Relaxed structures from a DFT study of an O vacancy near the interface of amorphous HfO2 on monolayer WSe2

They can include metastable forms and reference structures, such as a clean host or a free molecule. Learned potentials proposed many of the starting structures, and made any amorphous part.

A periodic cell (H16Hf100O207Se64W32), relaxed in HSE06+D3(BJ):
419
Lattice="13.1978 11.4296 0 -13.1978 11.4296 0 0 0 20.1295" pbc="T T T"
Se -4.537 6.419 1.546
Se -6.2 14.964 1.544
Se -4.529 17.855 1.544
Se -2.857 3.533 1.559
Se 0.409 3.535 1.584
Se 3.675 3.513 1.608
Se -1.223 6.399 1.571
Se 2.041 6.411 1.6
Se 5.308 6.407 1.569
Se -9.53 9.299 1.621
Se -6.18 9.286 1.571
Se -2.868 9.273 1.577
Se 0.412 9.264 1.601
Se 3.668 9.306 1.624
Se 7.026 9.292 1.578
Se 10.333 9.274 1.578
Se -11.155 12.102 1.623
Se -7.863 12.13 1.61
Se -4.517 12.115 1.556
Se -1.221 12.118 1.597
Se 2.041 12.106 1.634
Se 5.334 12.138 1.622
Se 8.679 12.116 1.56
Se 11.975 12.116 1.593
Se 3.674 14.943 1.623
Se -2.853 14.963 1.56
Se 0.41 14.966 1.596
Se 6.993 14.964 1.554
Se -1.218 17.827 1.58
Se 2.04 17.837 1.613
Se 5.304 17.828 1.579
Se 0.412 20.69 1.602
W -1.241 2.59 3.242
W -2.884 5.447 3.198
W 0.392 5.443 3.237
W 3.679 5.436 3.23
W -6.191 5.453 3.184
W -7.852 8.332 3.206
W -4.532 8.321 3.206
W -1.24 8.297 3.235
W 5.348 8.335 3.204
W 8.67 8.324 3.21
W -6.171 11.187 3.222
W -2.883 11.172 3.235
W 7.028 11.188 3.229
W 10.316 11.172 3.236
W -7.84 14.044 3.239
W -4.527 14.027 3.193
W -1.242 14.02 3.249
W 8.671 14.027 3.198
W -6.19 16.884 3.174
W -2.883 16.876 3.2
W 3.677 16.864 3.244
W -1.24 19.728 3.24
W 2.037 2.579 3.264
W 2.051 8.313 3.263
W -12.797 11.156 3.273
W -9.499 11.175 3.283
W 0.399 11.155 3.279
W 3.697 11.176 3.291
W 2.035 14.008 3.278
W 5.357 14.046 3.253
W 0.392 16.872 3.251
W 2.051 19.743 3.267
Se -4.543 6.401 4.832
Se 5.36 6.411 4.812
Se -6.153 15.001 4.836
Se 7.049 15 4.846
Se -4.546 17.828 4.829
Se 5.359 17.843 4.822
Se 3.689 3.543 4.892
Se -2.902 3.56 4.868
Se 0.388 3.553 4.904
Se -1.261 6.392 4.887
Se 2.033 6.391 4.884
Se 0.393 9.24 4.917
Se 3.721 9.249 4.913
Se -9.476 9.253 4.912
Se -6.186 9.269 4.857
Se -2.894 9.258 4.882
Se 7.013 9.267 4.862
Se 10.305 9.261 4.887
Se -11.153 12.113 4.934
Se -7.803 12.149 4.904
Se -4.529 12.142 4.875
Se -1.257 12.121 4.913
Se 2.041 12.109 4.944
Se 5.395 12.147 4.913
Se 8.672 12.142 4.879
Se 11.946 12.124 4.909
Se -2.908 14.988 4.87
Se 0.383 14.981 4.916
Se 3.686 14.973 4.906
Se -1.265 17.823 4.894
Se 2.031 17.826 4.894
Se 0.394 20.675 4.918
H 5.859 6.593 7.039
H 2.847 5.703 7.142
H -7.367 6.651 7.061
H 2.843 17.156 7.138
H -4.725 7.059 7.33
O -7.755 14.859 7.269
O 5.437 14.877 7.266
H -4.736 18.451 7.321
H 0.371 0.342 7.533
H 0.36 11.773 7.549
O 3.544 6.076 7.688
O 0.129 10.846 7.712
O 3.536 17.524 7.695
O 0.131 22.278 7.7
O 0.954 2.095 7.76
O -2.222 2.487 7.818
O 0.936 13.512 7.778
O -2.232 13.925 7.824
O -7.06 6.306 7.907
O 6.163 6.263 7.893
O -4.812 7.737 8.008
O 8.375 7.712 7.985
Hf -7.242 13.144 8.08
Hf 5.953 13.169 8.087
O -10.386 9.379 8.191
O 2.798 9.405 8.19
O -9.183 12.387 8.266
O 4.012 12.407 8.273
O -5.239 12.76 8.438
O 7.96 12.78 8.442
O -0.114 5.033 8.479
O -0.125 16.46 8.488
Hf -0.515 3.161 8.605
O 1.047 7.655 8.554
Hf -0.524 14.585 8.622
O 1.035 19.089 8.552
Hf 4.997 4.693 8.744
Hf 4.984 16.141 8.736
O -1.268 8.618 8.914
O -7.181 11.141 8.939
O 6.017 11.175 8.937
O -1.276 20.047 8.899
O -2.535 6.387 9.022
O -2.538 17.809 9.01
Hf 3.02 7.537 9.079
Hf 0.662 9.634 9.104
Hf -10.8 13.323 9.075
Hf 2.386 13.323 9.091
Hf 2.989 18.951 9.108
Hf 0.636 21.064 9.102
O 3.165 3.821 9.182
O 5.034 8.593 9.249
O 3.156 15.236 9.156
Hf -3.202 8.249 9.328
O -8.193 8.535 9.324
Hf -9.131 10.476 9.279
Hf 4.073 10.497 9.276
Hf -3.299 13.435 9.34
Hf 9.901 13.44 9.334
Hf -3.213 19.67 9.297
Hf -0.475 6.687 9.538
Hf -6.383 7.481 9.498
Hf 6.792 7.474 9.47
O -4.442 15.148 9.601
O 8.756 15.162 9.606
Hf -0.48 18.112 9.551
O -3.35 11.2 9.712
O 9.845 11.2 9.705
O -7.4 14.298 9.698
O 5.809 14.341 9.697
O 8.087 9.185 9.831
O -11.102 11.403 9.804
O 2.099 11.401 9.825
O -5.095 9.188 9.882
Hf -5.409 11.22 9.886
Hf 7.792 11.217 9.87
O 4.255 6.227 10.136
O 0.808 2.877 10.225
O 0.822 14.336 10.237
O -6.674 16.826 10.216
O 6.486 16.903 10.206
O 4.102 17.516 10.201
O -1.494 1.32 10.284
O -1.913 3.63 10.307
O -1.46 12.75 10.262
O -1.918 15.051 10.33
Hf -3.291 5.172 10.581
O 1.743 6.199 10.603
O 2.266 9.021 10.62
Hf -3.295 16.601 10.567
O 1.642 17.649 10.616
O 2.236 20.463 10.618
O -4.398 7.03 10.735
O -4.41 18.457 10.706
O -0.157 10.545 10.92
O -0.174 21.994 10.905
Hf 2.304 4.282 11.043
Hf 7.284 14.746 11.032
Hf -5.929 14.762 11.024
Hf 2.335 15.759 11.024
O -4.85 12.868 11.075
O 8.362 12.87 11.079
O -10.035 13.549 11.118
O 3.177 13.563 11.122
O -0.047 7.97 11.177
O -2.705 8.978 11.235
O -0.087 19.434 11.186
O -2.723 20.402 11.204
O -8.904 10.747 11.34
O 4.304 10.755 11.343
Hf -2.043 11.097 11.316
Hf 11.126 11.087 11.336
O -1.639 6.059 11.376
O -1.654 17.494 11.373
O -6.82 7.843 11.595
O 6.39 7.846 11.556
O -6.137 10.492 11.708
O 7.074 10.488 11.688
Hf -0.613 2.599 11.798
Hf 1.674 10.941 11.846
Hf -11.544 10.973 11.821
Hf -0.58 14.038 11.808
Hf 5.25 6.074 11.895
Hf 5.217 17.495 11.905
O -4.379 4.357 12.103
Hf 1.759 7.689 12.118
Hf 8.451 8.736 12.057
Hf -4.755 8.752 12.095
O -4.392 15.8 12.089
Hf 1.71 19.145 12.121
O 3.75 4.732 12.333
O -6.931 13.318 12.301
O 6.268 13.314 12.281
O 0.824 4.169 12.388
Hf -8.83 12.681 12.405
Hf 4.367 12.694 12.411
O 0.846 15.613 12.396
O 3.742 16.125 12.385
O 3.844 7.807 12.479
O 6.302 15.85 12.545
O 3.803 19.231 12.474
O 0.726 1.216 12.64
Hf -1.474 7.621 12.644
Hf -7.933 9.361 12.625
Hf 5.29 9.363 12.612
O -6.914 15.839 12.576
O -1.938 12.615 12.738
O 0.743 12.635 12.655
Hf -1.504 19.057 12.653
O 11.239 12.634 12.755
O -3.857 10.644 12.922
O 9.368 10.654 12.878
Hf 7.626 11.946 13.119
Hf -5.598 11.952 13.144
O 1.377 9.429 13.174
O 1.338 20.9 13.166
O -1.49 3.686 13.302
O -10.286 11.589 13.322
O 2.929 11.579 13.339
O -1.461 15.087 13.336
O 0.453 6.965 13.523
O -3.432 8.076 13.538
O 0.433 18.427 13.548
O -3.453 19.477 13.503
O -7.64 11.273 13.628
O 5.593 11.284 13.62
O -6.057 8.946 13.726
O 7.161 8.917 13.688
O -1.216 9.456 13.704
O -4.619 13.673 13.744
O -1.281 20.915 13.686
O 8.541 13.687 13.775
O -9.522 13.907 13.942
Hf -5.315 15.65 13.924
Hf 7.848 15.671 13.931
O 3.676 13.888 13.976
Hf -0.047 4.995 14.104
O -5.209 6.242 14.107
O -1.786 6.187 14.143
O 5.282 6.326 14.064
Hf -0.021 16.426 14.126
O -5.192 17.645 14.127
O -1.782 17.595 14.139
O 5.236 17.731 14.068
Hf -2.694 2.377 14.261
Hf -2.674 13.755 14.263
Hf 4.357 4.338 14.376
Hf -11.34 12.968 14.435
Hf 4.304 15.763 14.419
Hf 1.858 12.949 14.454
O 2.793 5.569 14.616
O 4.848 8.989 14.644
O 2.724 16.984 14.63
O -8.401 8.958 14.651
Hf -2.876 9.949 14.746
O 0.619 3.08 14.815
Hf 10.245 10.012 14.771
O 0.637 14.512 14.842
O -3.607 4.255 15.146
Hf -6.572 7.537 15.107
Hf 6.666 7.546 15.103
Hf 0.388 9.365 15.118
O 7.679 11.369 15.108
O -6.9 15.305 15.092
O 6.258 15.308 15.094
Hf 0.349 20.861 15.064
Hf -3.455 6.486 15.187
O -5.672 11.558 15.188
O -3.607 15.644 15.168
Hf -3.44 17.913 15.184
Hf 3.56 7.268 15.274
O -2.966 11.987 15.28
O 10.204 12.063 15.304
Hf 3.496 18.691 15.268
O 1.223 11.234 15.449
O -11.983 11.253 15.429
Hf -7.579 10.719 15.595
Hf 5.63 10.74 15.569
O 2.164 8.619 15.767
O 2.025 19.978 15.772
O -3.034 19.776 15.944
O -3.035 8.333 15.994
O -1.274 21.74 16.027
O -1.721 2.589 16.105
O -0.063 5.153 16.112
O -1.272 10.247 16.088
O -1.732 13.976 16.117
O -0.083 16.586 16.149
O 2.273 2.093 16.435
O -8.013 7.074 16.428
O 5.245 7.09 16.439
O 4.268 3.964 16.48
O -5.259 6.821 16.46
O 2.26 13.499 16.473
O 4.232 15.369 16.523
O -5.228 18.285 16.47
O -6.489 9.318 16.582
O 6.692 9.375 16.61
O -0.127 7.923 16.698
O 6.073 12.572 16.652
O -9.215 11.138 16.76
O 4.021 11.082 16.82
Hf 0.234 3.214 16.89
Hf 8.313 12.204 16.939
O -5.126 14.241 16.904
O 8.134 14.28 16.889
Hf 0.212 14.618 16.904
O -0.339 19.44 16.861
Hf -4.978 12.183 17.041
O -2.999 5.822 17.106
O 3.005 6.601 17.11
Hf -1.843 11.976 17.144
Hf 11.393 12.003 17.143
Hf 6.194 14.8 17.078
Hf -6.973 14.974 17.104
O -2.996 17.24 17.097
O 2.94 18.017 17.099
O -3.683 10.612 17.247
O 9.622 10.604 17.184
Hf -3.095 3.723 17.281
Hf -3.125 15.118 17.28
Hf -11.243 11.603 17.404
Hf 1.928 11.581 17.411
O 0.078 1.197 17.586
O 0.049 12.592 17.591
Hf -0.787 6.158 17.838
Hf 1.715 8.008 17.821
Hf 1.66 19.429 17.843
Hf -2.365 20.34 17.793
Hf -2.559 8.937 17.879
Hf -0.841 17.534 17.908
Hf 3.228 3.106 18.02
O -3.254 13.11 18.015
O 9.971 13.111 18.004
O -1.277 4.12 18.147
Hf 3.198 14.536 18.074
O 6.422 16.548 18.07
O -6.727 16.633 18.126
O -1.319 15.504 18.164
O 1.456 3.796 18.314
Hf -5.092 6.387 18.34
Hf 4.756 6.54 18.28
O 1.356 9.946 18.282
Hf 4.7 17.897 18.25
O 1.392 21.386 18.276
Hf -8.083 11.889 18.399
Hf 5.079 11.935 18.425
O 1.401 15.179 18.357
Hf -4.979 17.909 18.357
O 7.316 11.508 18.549
O -7.917 13.943 18.527
O 8.891 8.408 18.623
Hf -6.163 9.41 18.558
Hf 7.107 9.461 18.564
O -4.379 8.328 18.681
O -1.52 10.543 18.738
O 11.771 10.543 18.704
O -5.938 11.485 18.673
O 5.21 14.002 18.665
O -10.098 12.597 18.762
O 3.105 12.557 18.784
O -4.209 4.561 18.946
O 0.808 6.631 18.861
O -6.77 7.475 18.924
O -1.863 7.452 18.881
O 6.5 7.537 18.941
H -0.576 10.388 18.909
O -4.201 16.009 18.933
O 0.779 18.037 18.886
O -1.961 18.811 18.925
H -0.478 21.852 18.881
O 3.627 8.13 18.963
O 3.559 19.481 18.977
O 3.698 4.944 19.118
O -7.989 10.015 19.089
O 3.597 16.379 19.148
H 2.775 5.238 19.22
H -9.121 8.884 19.154
H 4.136 8.959 19.172
O 5.283 10.109 19.183
H 2.678 16.69 19.238
H 8.488 15.396 19.512
H -4.715 15.45 19.523
